Relaxed surfaces of NbCuAu2Se4 (P-42m)

Miller indices refer to the conventional cell with roughly a = 6.0 Å, c = 5.6 Å. A slab's termination, or an adsorbate's site, needn't be the most stable one. Unless it was free, the lattice is the bulk crystal's, which may come from another functional.

A (100) slab (6 Au, 3 Cu, 3 Nb and 12 Se atoms), relaxed in r2SCAN+rVV10 with the first 11 atoms held:
24
Lattice="5.7087 0 0 0 5.9402 0 0 0 31.0338" pbc="T T F"
Au 0 0 11.763
Se 1.511 1.403 13.33
Se 4.197 4.537 13.33
Nb 0 0 14.734
Cu 2.854 0 14.734
Au 0 2.97 14.734
Se 4.197 1.403 16.137
Se 1.511 4.537 16.137
Au 0 0 17.704
Se 1.511 1.403 19.27
Se 4.197 4.537 19.27
Se 1.438 1.301 7.365
Se 4.27 4.64 7.365
Au 0 2.97 8.664
Nb 0 0 8.825
Cu 2.854 0 8.799
Se 4.201 1.43 10.212
Se 1.508 4.51 10.212
Nb 0 0 20.645
Cu 2.854 0 20.681
Au 0 2.97 20.677
Se 4.155 1.436 22.097
Se 1.554 4.504 22.097
Au 0 0 23.429

A (001) slab (12 Au, 6 Cu, 6 Nb and 24 Se atoms), relaxed in r2SCAN+rVV10:
48
Lattice="8.4007 0 0 0 8.4007 0 0 0 31.906" pbc="T T F"
Cu 0 0 7.693
Se 4.2 2.256 8.681
Se 4.2 6.144 8.681
Se 0 2.012 8.779
Se 0 6.389 8.779
Au 2.194 2.033 10.249
Au 6.207 2.033 10.249
Nb 4.2 4.2 10.182
Au 2.194 6.368 10.249
Au 6.207 6.368 10.249
Nb 0 0 10.322
Se 2.214 4.2 11.717
Se 6.186 4.2 11.717
Se 1.995 0 11.805
Se 6.406 0 11.805
Cu 0 0 13.136
Cu 4.2 4.2 13.056
Se 4.2 2.216 14.415
Se 4.2 6.184 14.415
Se 0 1.984 14.468
Se 0 6.417 14.468
Nb 4.2 4.2 15.924
Nb 0 0 15.982
Au 2.125 2.075 15.953
Au 6.276 2.075 15.953
Au 2.125 6.325 15.953
Au 6.276 6.325 15.953
Se 2.216 4.2 17.438
Se 6.184 4.2 17.438
Se 1.984 0 17.491
Se 6.417 0 17.491
Cu 0 0 18.85
Cu 4.2 4.2 18.77
Se 4.2 2.205 20.101
Se 4.2 6.195 20.101
Se 0 1.986 20.189
Se 0 6.415 20.189
Nb 4.2 4.2 21.584
Nb 0 0 21.724
Au 2.168 2.007 21.657
Au 6.233 2.007 21.657
Au 2.168 6.394 21.657
Au 6.233 6.394 21.657
Se 2.188 4.2 23.127
Se 6.212 4.2 23.127
Se 1.944 0 23.225
Se 6.457 0 23.225
Cu 4.2 4.2 24.213

A (111) slab (8 Au, 4 Cu, 4 Nb and 16 Se atoms), relaxed in r2SCAN+rVV10 with the first 16 atoms held:
32
Lattice="8.2386 0 0 3.9556 7.2269 0 0 0 26.6213" pbc="T T F"
Au 4.283 0.097 10.773
Au 2.141 3.71 10.773
Cu 6.261 3.71 10.773
Se 6.342 1.452 11.569
Se 4.318 4.866 11.569
Se 8.203 4.862 11.576
Se 2.224 1.318 11.762
Nb 4.283 2.538 12.465
Cu 2.305 1.366 14.156
Au 6.424 1.366 14.156
Au 4.283 4.98 14.156
Se 4.247 2.517 14.959
Se 8.601 2.522 14.952
Se 6.342 6.334 14.952
Se 10.462 6.201 15.145
Nb 0.327 0.194 15.848
Se 12.138 7.194 6.818
Au 8.273 2.205 7.804
Cu 10.338 6.127 7.763
Au 5.906 6.198 7.804
Se 10.285 3.793 8.18
Se 8.265 7.201 8.18
Se 6.2 3.674 8.369
Nb 8.231 4.878 9.075
Au 8.545 2.67 17.527
Au 6.445 6.214 17.527
Cu 10.52 6.235 17.553
Se 0.294 0.174 18.324
Se 4.642 0.132 18.478
Se 2.344 4.008 18.478
Se 6.532 3.871 18.654
Nb 8.554 5.07 19.193

A (110) slab (6 Au, 3 Cu, 3 Nb and 12 Se atoms), relaxed in r2SCAN+rVV10:
24
Lattice="5.7087 0 0 0 8.4007 0 0 0 27.381" pbc="T T F"
Se 1.478 4.153 7.504
Au 0.087 6.203 7.68
Se 4.249 2.271 9.366
Cu 2.847 4.222 9.464
Nb 5.703 4.209 9.52
Se 4.146 6.266 9.556
Au 5.625 2.07 11.521
Se 1.519 4.172 11.484
Au 0.042 6.282 11.616
Se 1.503 0.019 11.71
Cu 2.852 0.018 13.691
Nb 5.706 0.024 13.691
Se 4.196 1.999 13.691
Se 4.203 6.431 13.691
Se 1.503 0.019 15.671
Au 0.042 6.282 15.765
Au 5.625 2.07 15.86
Se 1.519 4.172 15.897
Se 4.146 6.266 17.825
Cu 2.847 4.222 17.917
Nb 5.703 4.209 17.861
Se 4.249 2.271 18.015
Au 0.087 6.203 19.701
Se 1.478 4.153 19.877
